Relaxed surfaces of CeHf3O8 (P1)

Miller indices refer to the conventional cell with roughly a = 5.2 Å, b = 5.2 Å, c = 5.3 Å, alpha = 91.4°, beta = 90.4°, gamma = 91.7°. A slab's termination, or an adsorbate's site, needn't be the most stable one. Unless it was free, the lattice is the bulk crystal's, which may come from another functional.

A (111) slab (4 Ce, 12 Hf and 32 O atoms), relaxed in r2SCAN with the first 21 atoms held:
48
Lattice="7.4037 0 0 3.6201 6.4837 0 0 0 26.6638" pbc="T T F"
O 5.51 6.398 11.04
O 9.208 5.603 11.198
O 3.547 2.142 11.356
Hf 3.796 0.074 11.813
Hf 5.449 3.236 11.949
Ce 7.377 0.267 11.965
Hf 9.319 3.56 12.013
O 7.209 4.351 12.147
O 3.807 4.438 12.536
O 5.377 1.274 12.873
O 1.226 1.924 12.976
O 6.617 6.473 13.688
O 9.227 4.331 13.989
O 5.521 3.535 14.146
O 7.263 0.075 14.305
Hf 3.729 4.49 14.762
Hf 1.762 1.169 14.898
Ce 7.31 4.683 14.914
Hf 5.632 1.492 14.961
O 3.522 2.283 15.096
O 7.523 2.37 15.484
O 2.953 4.152 7.908
O 5.611 1.855 8.05
O 1.744 1.189 8.251
O 7.203 4.311 8.422
Hf 7.365 2.139 8.876
Ce 3.676 2.401 8.868
Hf 9.068 5.158 9.08
Hf 5.577 5.732 9.127
O 10.883 6.391 9.356
O 3.873 0.074 9.579
O 9.029 3.334 9.998
O 4.961 3.992 10.059
O 6.725 2.066 10.796
O 5.326 5.675 15.833
O 8.544 6.372 15.992
O 2.934 4.485 16.65
O 5.509 2.36 16.969
O 1.829 1.384 17.119
O 7.176 4.487 17.237
Hf 7.505 2.383 17.62
Hf 9.041 5.63 17.839
Hf 5.692 5.811 17.842
Ce 3.606 2.731 17.933
O 6.968 0.478 18.256
O 3.765 0.212 18.608
O 8.989 3.57 18.678
O 4.762 4.368 18.804

A (11-1) slab (8 Ce, 24 Hf and 64 O atoms), relaxed in r2SCAN with the first 38 atoms held:
96
Lattice="7.3751 0 0 0.1619 12.7458 0 0 0 27.6272" pbc="T T F"
Hf 3.444 4.185 11.938
Hf 7.212 10.558 11.938
O 5.316 3.184 11.953
Ce 7.143 4.33 11.967
O 1.709 9.557 11.953
Ce 3.537 10.703 11.967
Hf 5.015 1.148 12.09
Hf 1.409 7.521 12.09
Hf 1.491 1.234 12.215
Hf 5.259 7.606 12.215
O 3.307 0.077 12.75
O 7.075 6.45 12.75
O 6.894 0.965 12.863
O 3.287 7.338 12.863
O 1.636 3.358 13.012
O 5.405 9.731 13.012
O 4.044 4.631 13.814
O 0.437 11.004 13.814
O 4.685 1.584 14.264
O 6.755 4.312 14.327
O 1.078 7.957 14.264
O 3.148 10.685 14.327
O 1.641 1.228 14.379
O 5.41 7.601 14.379
Hf 7.02 6.354 14.949
Hf 3.413 12.727 14.949
Ce 6.951 0.126 14.979
O 1.517 5.353 14.964
Ce 3.345 6.499 14.979
O 5.286 11.726 14.964
Hf 1.216 3.317 15.102
Hf 4.985 9.69 15.102
Hf 5.067 3.402 15.226
Hf 1.461 9.775 15.226
O 6.883 2.245 15.762
O 3.277 8.618 15.762
O 3.095 3.133 15.875
O 6.863 9.506 15.875
O 4.322 0.374 7.845
O 1.345 3.62 8.327
O 7.085 0.084 8.375
O 5.695 3.47 8.418
O 3.363 6.471 8.392
O 2.046 9.784 8.41
O 5.179 9.902 8.389
O 5.703 7.289 8.552
Ce 3.706 2.113 8.826
Hf 3.685 8.549 8.85
O 1.837 1.035 8.935
Hf 7.35 2.152 8.924
Ce 7.265 8.689 8.961
Hf 5.486 11.937 9.144
Hf 5.227 5.381 9.193
Hf 1.59 11.804 9.218
Hf 1.833 5.364 9.294
O 7.273 10.689 9.748
O 3.523 4.274 9.761
O 7.168 5.278 9.819
O 1.523 7.502 9.841
O 3.521 11.558 9.891
O 5.421 1.227 10.014
O 4.149 8.664 10.727
O 0.434 2.445 10.801
O 4.938 5.789 11.204
O 1.294 12.139 11.237
O 3.163 2.156 11.29
O 6.891 8.547 11.254
O 1.894 5.473 11.385
O 5.628 11.816 11.373
O 5.229 5.58 16.023
O 1.695 11.895 16.007
O 3.909 0.487 16.779
O 0.145 6.963 16.785
O 0.704 4.001 16.986
O 6.668 0.013 17.204
O 2.948 6.416 17.211
O 4.671 10.124 17.246
O 5.25 3.47 17.397
O 1.598 9.77 17.367
Hf 3.061 8.342 17.87
Hf 6.971 2.331 18.043
Hf 4.779 5.532 18.044
Hf 1.29 11.843 18.016
O 1.358 1.198 18.126
Ce 6.966 8.63 18.106
Hf 5.058 11.944 18.11
Ce 3.362 2.297 18.168
Hf 1.036 5.281 18.455
O 4.829 7.659 18.511
O 6.945 10.839 18.84
O 5.206 1.326 18.931
O 3.186 4.462 18.859
O 6.536 5.752 18.926
O 3.148 11.814 18.863
O 1.493 7.647 18.981
O 0.467 3.508 19.357

A (102) slab (5 Ce, 15 Hf and 40 O atoms), relaxed in r2SCAN with the first 20 atoms held:
60
Lattice="5.1754 0 0 0.1514 11.6271 0 0 0 26.7415" pbc="T T F"
Hf 2.487 10.509 11.515
O 3.267 0.745 11.712
Ce 4.925 4.915 11.663
O 3.014 6.132 11.894
O 0.599 1.499 12.495
Hf 2.344 2.595 12.578
O 0.563 6.654 12.948
Hf 5.031 8.543 12.862
O 1.162 10.228 13.143
O 1.078 4.091 13.418
O 3.671 10.201 13.366
O 3.604 4.186 13.55
Hf 2.346 5.925 13.867
Ce 4.784 0.331 14.015
O 3.277 7.788 14.064
O 2.873 1.548 14.247
O 0.608 8.542 14.847
Hf 2.353 9.638 14.931
Hf 4.89 3.96 15.214
O 0.422 2.07 15.301
O 0.914 10.66 7.642
O 1.318 4.546 7.721
Hf 0.171 5.993 8.394
O 1.326 7.684 8.495
Hf 1.886 0.331 8.589
O 0.784 1.957 8.747
O 3.947 7.595 8.783
O 3.347 1.835 8.882
Ce 5.145 9.398 9.097
Hf 2.282 3.558 9.181
O 3.783 5.037 9.254
O 3.306 10.665 9.495
O 1.115 5.756 10.102
Hf 2.534 7.307 10.225
O 0.962 11.439 10.282
Hf 4.85 1.639 10.491
O 1.095 3.218 10.821
O 1.228 8.737 10.98
O 3.615 3.203 11.064
O 3.763 8.805 11.193
O 1.037 5.6 15.47
O 1.114 11.152 15.643
O 3.548 5.583 15.72
O 3.61 11.243 15.869
Hf 2.077 1.237 16.296
O 3.204 3.115 16.454
Ce 4.903 7.283 16.486
O 3.153 8.805 16.582
O 0.515 3.948 17.265
Hf 2.295 5.095 17.376
Hf 4.639 10.904 17.608
O 0.685 9.266 17.719
O 0.563 0.878 17.87
O 3.173 0.946 18.045
O 1.157 6.674 18
O 3.583 6.763 18.147
Ce 4.398 2.645 18.419
Hf 2.399 8.435 18.357
O 2.96 4.061 18.95
O 3.502 9.937 18.991

A (211) slab (5 Ce, 15 Hf and 40 O atoms), relaxed in r2SCAN with the first 24 atoms held:
60
Lattice="7.5069 0 0 -0.1164 9.0562 0 0 0 26.7981" pbc="T T F"
O 3.678 8.502 11.324
O 0.928 3.928 11.462
O 2.705 1.963 11.857
Hf 1.882 0.08 12.025
O 5.87 3.172 11.954
O 5.53 6.812 11.989
Hf 5.725 8.946 12.171
O 2.005 6.927 12.386
O 0.081 1.192 12.762
Ce 3.976 3.06 13.212
O 3.886 5.318 13.179
Hf 0.005 3.224 13.252
O 0.019 5.492 13.406
O 4.776 0.918 13.544
O 6.437 8.01 13.939
O 2.211 0.162 14.037
O 1.871 3.802 14.072
Hf 5.614 6.126 14.108
Hf 2.066 5.936 14.253
O 5.853 3.917 14.468
O 3.812 7.238 14.844
Ce 0.317 0.049 15.294
Hf 3.853 0.214 15.335
O 0.227 2.308 15.261
O 6.156 0.077 8.001
Ce 4.159 0.044 8.997
O 3.915 2.41 8.985
Hf 7.412 0.645 9.339
O 0.099 2.614 9.292
O 4.237 7.136 9.272
O 1.944 0.783 9.744
O 6.214 5.06 9.692
O 1.883 6.006 9.932
Hf 5.534 3.287 9.99
Hf 2.157 2.921 10.138
O 5.745 1.032 10.421
O 3.726 4.192 10.767
Ce 0.111 5.984 11.025
Hf 3.582 6.309 11.047
O 0.044 8.396 10.993
O 3.761 2.424 15.429
O 1.03 7.041 15.685
Hf 1.959 3.132 16.044
O 2.688 5.004 16.077
O 6.026 6.189 16.111
O 5.715 0.738 16.225
O 2.186 0.974 16.684
Hf 6.104 2.937 16.673
O 0.277 4.194 17.111
O 3.886 8.251 17.166
Ce 4.141 5.974 17.418
Hf 0.092 6.336 17.428
O 4.739 4.015 17.606
O 0.127 8.538 17.727
Hf 5.679 0.036 18.231
O 6.378 1.876 18.335
Hf 2.275 8.735 18.283
O 1.989 6.744 18.38
O 5.916 6.909 18.566
O 3.919 0.281 19.358

A (12-1) slab (5 Ce, 15 Hf and 40 O atoms), relaxed in r2SCAN with the first 24 atoms held:
60
Lattice="7.3751 0 0 -0.0302 9.0569 0 0 0 26.1892" pbc="T T F"
Hf 1.439 0.085 11.063
O 1.833 6.932 11.076
Hf 5.29 0.207 11.152
O 5.435 2.475 11.197
O 0.468 3.942 11.53
O 3.317 0.169 11.853
Hf 3.444 5.945 12.029
Ce 7.143 6.091 12.008
O 7.075 8.35 12.041
O 3.179 3.813 12.12
O 5.316 5.006 12.375
O 1.108 1.219 12.968
O 5.44 0.921 13.195
Hf 5.015 3.131 13.182
Hf 1.491 3.253 13.271
O 1.636 5.522 13.316
O 4.044 6.989 13.65
O 6.894 3.216 13.972
Ce 3.375 0.081 14.127
Hf 7.02 8.991 14.148
O 3.307 2.34 14.161
O 6.755 6.859 14.24
O 1.517 8.052 14.495
O 4.685 4.265 15.088
O 2.436 6.801 7.358
O 5.002 7.414 7.843
Hf 3.397 8.512 7.911
O 1.299 4.089 8.808
O 5.665 3.965 8.989
Hf 1.705 6.07 9.044
Hf 5.302 6.016 9.15
O 4.284 0.831 9.19
O 1.982 8.41 9.185
O 7.167 6.275 9.627
O 3.482 5.317 9.836
Hf 7.312 2.933 9.93
Ce 3.642 2.988 9.902
O 7.019 0.882 10.067
O 1.859 1.965 10.253
O 4.927 7.192 10.812
O 1.63 3.962 15.3
Hf 1.177 6.171 15.318
O 5.309 8.606 15.444
Hf 5.115 6.261 15.484
O 0.282 1.024 15.699
O 3.108 6.293 15.925
O 3.065 0.828 16.254
Ce 6.999 3.143 16.321
O 6.894 5.319 16.279
Hf 3.22 3.023 16.373
O 5.07 2.221 16.981
O 1.186 7.339 17.15
Hf 4.948 0.136 17.379
Hf 1.288 0.355 17.431
O 4.991 7.052 17.448
O 1.458 2.454 17.506
O 3.344 4.444 17.827
Ce 3.023 6.478 18.129
O 6.777 0.352 18.165
O 3.131 8.733 18.493

A (10-2) slab (5 Ce, 15 Hf and 40 O atoms), relaxed in r2SCAN with the first 20 atoms held:
60
Lattice="5.1754 0 0 -0.4154 11.5558 0 0 0 26.6793" pbc="T T F"
O 0.863 2.655 11.456
Ce -0.128 4.57 11.523
O 0.544 9.184 11.728
Hf 2.326 10.355 11.788
O 3.531 2.455 12.524
Hf 0.11 1.037 12.607
O 2.995 8.629 12.765
Hf 2.466 6.663 12.882
O 3.784 5.062 13.332
O 1.274 4.864 13.439
O 3.585 11.106 13.389
O 1.059 11.054 13.542
O 0.721 7.231 13.822
Ce -0.27 9.146 13.89
O 0.818 2.204 14.095
Hf 2.6 3.376 14.155
O 3.389 7.031 14.891
Hf -0.032 5.614 14.974
O 3.269 1.649 15.132
Hf 2.324 11.239 15.249
O 3.417 10.457 7.571
O 3.407 4.755 7.728
Hf 2.519 8.951 8.436
Hf 4.609 3.403 8.465
O 3.586 1.681 8.643
O 3.798 7.406 8.61
O 1.279 7.248 8.709
O 0.988 1.84 8.831
Ce 4.632 11.507 9.003
O 0.735 9.667 9.073
Hf 2.557 5.786 9.253
O 0.791 4.576 9.356
O 3.436 3.821 10.112
Hf -0.046 7.911 10.154
O 3.336 9.449 10.176
Hf 2.471 1.916 10.395
O 3.885 0.438 10.94
O 3.75 6.44 10.987
O 1.367 0.242 11.061
O 1.224 6.454 11.181
O 3.783 4.161 15.725
O 3.676 9.705 15.702
O 1.167 9.513 15.847
O 1.228 4.104 15.9
Ce 5.001 2.278 16.369
O 1.302 0.423 16.547
O 0.834 6.683 16.492
Hf 2.544 7.984 16.584
O 3.88 0.124 17.283
Hf -0.046 10.147 17.486
Hf 2.35 4.351 17.565
O 3.353 6.171 17.579
O 3.863 8.674 18.029
O 1.108 2.604 18.07
O 3.561 2.811 18.091
Hf 2.322 1.024 18.226
O 1.239 8.574 18.223
Ce 0.004 6.89 18.591
O 1.174 5.221 18.957
O 0.777 11.203 19.014

A (-121) slab (5 Ce, 15 Hf and 40 O atoms), relaxed in r2SCAN with the first 24 atoms held:
60
Lattice="7.3751 0 0 0.4143 9.0364 0 0 0 25.6036" pbc="T T F"
Hf 0.282 6.011 11.023
O 3.593 3.62 11.116
Ce 3.981 5.98 11.168
O 7.712 8.209 11.152
O 0.882 4.129 11.441
O 3.924 8.083 12.038
O 5.73 2.968 12.146
Hf 2.045 8.853 12.233
O 2.051 1.906 12.305
O 6.046 6.563 12.279
Hf 5.896 8.727 12.316
O 1.715 6.673 12.637
Hf 3.858 2.968 13.147
O 7.169 0.577 13.24
Ce 0.183 2.936 13.292
O 3.913 5.166 13.276
O 4.458 1.086 13.565
O 7.5 5.04 14.162
O 2.346 8.961 14.27
O 2.247 3.52 14.403
Hf 2.097 5.684 14.44
Hf 5.622 5.81 14.357
O 6.041 7.899 14.429
O 5.291 3.629 14.761
O 3.886 5.858 7.265
O 5.508 0.158 8
O 2.408 8.269 7.986
O 5.625 3.702 8.143
Hf 2.104 6.076 8.092
O 7.439 6.562 8.091
Hf 5.616 5.626 8.19
O 1.797 4.231 8.745
Ce 7.745 9.01 8.931
Hf 3.667 0.052 8.979
O 3.594 2.09 9.008
O 4.752 7.151 9.479
O 7.329 2.088 9.681
Hf 5.372 2.806 9.922
Hf 1.919 2.75 10.109
O 2.071 6.48 10.058
O 1.996 0.514 10.227
O 5.939 5.029 10.203
O 5.107 0.709 10.586
O 7.445 2.118 15.331
Hf 0.479 8.97 15.283
O 3.819 6.533 15.448
Ce 4.184 9.004 15.439
O 1.069 7.002 15.784
O 3.703 2.028 16.209
Hf 1.725 2.595 16.359
O 5.827 0.595 16.501
Hf 5.675 2.67 16.51
O 2.302 4.686 16.504
O 1.557 0.606 16.691
O 5.975 5.96 16.657
Hf 3.955 5.518 17.312
O 0.184 3.506 17.46
Ce 0.61 5.733 17.533
O 4.722 3.833 17.875
O 2.539 6.28 18.464

A (2-11) slab (5 Ce, 15 Hf and 40 O atoms), relaxed in r2SCAN with the first 22 atoms held:
60
Lattice="7.3227 0 0 0.3196 9.0402 0 0 0 26.6053" pbc="T T F"
Hf 2.132 6.284 11.264
O 2.075 8.486 11.287
O 5.72 8.229 11.458
O 7.216 0.909 12.147
O 2.04 4.433 12.067
Hf 3.613 3.031 12.398
Ce 7.392 3.279 12.416
O 3.925 6.306 12.4
O 3.691 0.872 12.597
O 6.633 5.406 12.71
Hf 1.665 0.171 13.279
O 1.442 7.036 13.277
Hf 5.57 0.327 13.402
O 5.514 2.529 13.426
O 1.836 2.272 13.596
O 5.798 7.517 14.205
O 3.652 3.992 14.285
O 0.041 0.35 14.539
Hf 7.371 6.114 14.536
Ce 3.828 6.362 14.554
O 7.45 3.955 14.735
O 3.069 8.489 14.848
O 2.351 6.263 7.128
O 7.384 3.61 7.863
Ce 0.34 6.126 8.077
O 3.768 3.473 8.214
O 7.099 8.033 8.32
Hf 3.583 5.497 8.394
O 5.641 5.42 8.901
Hf 1.702 2.84 8.978
O 1.425 0.86 9.054
Hf 5.755 3.229 9.158
O 1.958 5.015 9.443
O 5.566 1.221 9.572
O 3.717 6.882 9.911
O 0.164 3.021 10.248
Hf 7.51 8.957 10.201
Ce 3.593 0.234 10.346
O 0.267 6.787 10.431
O 2.96 2.322 10.543
O 5.058 4.006 10.985
Hf 5.577 6.141 11.207
O 4.883 1.065 15.36
Hf 5.416 3.205 15.495
O 1.883 5.734 15.507
O 5.63 5.426 15.75
Hf 2.121 3.557 16.007
O 7.399 7.247 16.305
O 1.985 1.585 16.413
Hf 3.356 0.109 16.666
Ce 7.223 0.612 16.79
O 3.952 3.389 16.752
O 6.718 2.559 16.893
O 3.739 6.92 16.961
Hf 5.79 6.723 17.435
Hf 1.602 6.438 17.506
O 5.491 8.702 17.65
O 1.716 4.479 17.683
O 1.966 8.518 17.773
O 7.222 6.347 18.663

A (10-1) slab (2 Ce, 6 Hf and 16 O atoms), relaxed in r2SCAN with the first 7 atoms held:
24
Lattice="5.1754 0 0 -0.2737 7.37 0 0 0 21.6093" pbc="T T F"
O 1.156 1.64 6.623
O 3.758 4.94 6.728
O 3.846 1.784 6.893
Ce 4.871 7.203 6.926
Hf -0.105 3.442 7.13
O 0.99 5.331 7.274
O 2.995 7.01 8.125
Hf 2.511 1.575 8.373
Hf 2.553 5.077 8.489
O 1.277 3.26 8.705
O 3.817 3.406 8.77
O 0.769 0.375 8.88
O 1.28 5.525 10.244
O 3.55 1.222 10.284
O 3.784 5.523 10.377
Ce -0.086 3.602 10.756
Hf -0.136 7.174 10.795
O 0.938 1.734 11.189
Hf 2.718 1.384 12.039
Hf 2.396 5.433 11.976
O 3.242 3.38 12.146
O 1.218 7.06 12.342
O 3.685 7.159 12.434
O 0.781 4.357 12.491

A (10-1) slab with H added as an adsorbate (2 Ce, 1 H, 6 Hf and 16 O atoms, net moment 1 μB), relaxed in r2SCAN with the first 7 atoms held:
25
Lattice="5.1754 0 0 -0.2737 7.37 0 0 0 21.6093" pbc="T T F"
O 3.63 7.207 6.623
O 0.743 4.298 6.659
O 1.16 7.061 6.815
Hf 2.674 1.39 6.991
O 3.228 3.377 6.996
Hf 2.341 5.405 7.058
O 0.863 1.773 7.825
Hf -0.205 7.181 8.328
Ce 5.008 3.62 8.391
O 3.704 5.566 8.642
O 3.487 1.21 8.774
O 1.195 5.517 8.876
O 0.622 0.459 10.271
O 3.582 3.441 10.268
Hf 2.428 1.552 10.5
O 1.069 3.18 10.498
Hf 2.274 5.062 10.701
O 2.784 6.998 10.938
Hf 4.78 3.44 11.964
O 0.759 5.223 12.007
O 3.446 1.817 12.228
Ce 4.59 7.115 12.262
O 3.467 4.901 12.413
O 0.726 1.961 13.049
H 1.681 2.087 13.177

A (10-1) slab with H added as an adsorbate (2 Ce, 1 H, 6 Hf and 16 O atoms, net moment 1 μB), relaxed in r2SCAN with the first 7 atoms held:
25
Lattice="5.1754 0 0 -0.2737 7.37 0 0 0 21.6093" pbc="T T F"
O 3.63 7.207 6.623
O 0.743 4.298 6.659
O 1.16 7.061 6.815
Hf 2.674 1.39 6.991
O 3.228 3.377 6.996
Hf 2.341 5.405 7.058
O 0.863 1.773 7.825
Hf -0.192 7.199 8.314
Ce 5.032 3.6 8.381
O 3.718 5.548 8.723
O 3.45 1.199 8.783
O 1.232 5.551 8.864
O 0.711 0.466 10.197
O 1.242 3.305 10.296
O 3.749 3.309 10.385
Hf 2.523 5.082 10.637
Hf 2.452 1.562 10.668
O 2.894 7.078 11.07
Hf -0.029 3.44 11.904
O 1.114 5.145 12.086
Ce 4.903 7.077 12.23
O 3.81 4.965 12.282
O 1.242 1.828 12.454
O 3.786 1.881 12.582
H 2.896 1.983 12.992

A (10-1) slab with H added as an adsorbate (2 Ce, 1 H, 6 Hf and 16 O atoms, net moment 1 μB), relaxed in r2SCAN with the first 7 atoms held:
25
Lattice="5.1754 0 0 -0.2737 7.37 0 0 0 21.6093" pbc="T T F"
O 1.156 1.64 6.623
O 3.758 4.94 6.728
O 3.846 1.784 6.893
Ce 4.871 7.203 6.926
Hf -0.105 3.442 7.13
O 0.99 5.331 7.274
O 2.995 7.01 8.125
Hf 2.506 1.597 8.328
Hf 2.547 5.095 8.447
O 1.249 3.257 8.719
O 3.778 3.401 8.781
O 0.809 0.414 8.963
O 1.286 5.52 10.283
O 3.542 1.156 10.387
O 3.778 5.597 10.49
Ce -0.114 3.61 10.74
Hf -0.074 7.169 10.722
O 0.897 1.724 11.333
Hf 2.328 5.367 12.048
Hf 2.685 1.45 12.083
O 3.204 3.375 12.241
O 1.263 7.062 12.429
O 0.749 4.391 12.585
O 3.758 7.176 12.741
H 4.599 7.128 13.224

A (10-1) slab with H added as an adsorbate (2 Ce, 1 H, 6 Hf and 16 O atoms, net moment 1 μB), relaxed in r2SCAN with the first 7 atoms held:
25
Lattice="5.1754 0 0 -0.2737 7.37 0 0 0 21.6093" pbc="T T F"
O 3.63 7.207 6.623
O 0.743 4.298 6.659
O 1.16 7.061 6.815
Hf 2.674 1.39 6.991
O 3.228 3.377 6.996
Hf 2.341 5.405 7.058
O 0.863 1.773 7.825
Hf -0.186 7.245 8.343
Ce 5.004 3.577 8.397
O 3.7 5.571 8.659
O 3.522 1.279 8.81
O 1.196 5.519 8.84
O 0.878 0.36 10.23
O 1.288 3.206 10.285
Hf 2.399 5.141 10.428
O 3.785 3.614 10.555
Hf 2.589 1.573 10.81
O 3.076 6.918 11.085
Hf 0.076 3.334 12.009
O 1.142 5.165 11.999
O 3.996 1.732 12.272
Ce -0.191 7.162 12.299
O 1.37 1.804 12.489
O 4.159 4.717 13.204
H 3.277 4.476 13.504

A (10-1) slab with H added as an adsorbate (2 Ce, 1 H, 6 Hf and 16 O atoms, net moment 0.2 μB), relaxed in r2SCAN with the first 7 atoms held:
25
Lattice="5.1754 0 0 -0.2737 7.37 0 0 0 21.6093" pbc="T T F"
O 1.156 1.64 6.623
O 3.758 4.94 6.728
O 3.846 1.784 6.893
Ce 4.871 7.203 6.926
Hf -0.105 3.442 7.13
O 0.99 5.331 7.274
O 2.995 7.01 8.125
Hf 2.502 1.577 8.34
Hf 2.552 5.093 8.458
O 1.263 3.261 8.718
O 3.795 3.404 8.768
O 0.803 0.416 8.967
O 3.545 1.238 10.332
O 1.3 5.48 10.333
O 3.827 5.554 10.395
Ce -0.104 3.561 10.676
Hf -0.096 7.189 10.796
O 0.912 1.765 11.366
Hf 2.48 5.474 11.997
Hf 2.735 1.402 12.083
O 3.219 3.425 12.181
O 1.248 7.053 12.366
O 3.708 7.128 12.494
O 0.862 4.449 12.883
H 0.277 5.065 13.337

A (10-1) slab (2 Ce, 6 Hf and 16 O atoms), relaxed in r2SCAN with the first 7 atoms held:
24
Lattice="5.1754 0 0 -0.2737 7.37 0 0 0 21.6093" pbc="T T F"
O 3.63 7.207 6.623
O 0.743 4.298 6.659
O 1.16 7.061 6.815
Hf 2.674 1.39 6.991
O 3.228 3.377 6.996
Hf 2.341 5.405 7.058
O 0.863 1.773 7.825
Hf -0.209 7.207 8.305
Ce 5.024 3.593 8.372
O 3.723 5.537 8.68
O 3.487 1.238 8.77
O 1.232 5.526 8.85
O 0.739 0.38 10.217
O 1.213 3.29 10.343
O 3.717 3.391 10.346
Hf 2.476 5.106 10.61
Hf 2.49 1.607 10.777
O 2.986 7.061 10.936
Hf -0.118 3.423 11.902
O 1.012 5.283 11.992
Ce 4.824 7.175 12.139
O 3.846 1.778 12.303
O 3.752 4.994 12.301
O 1.179 1.72 12.42
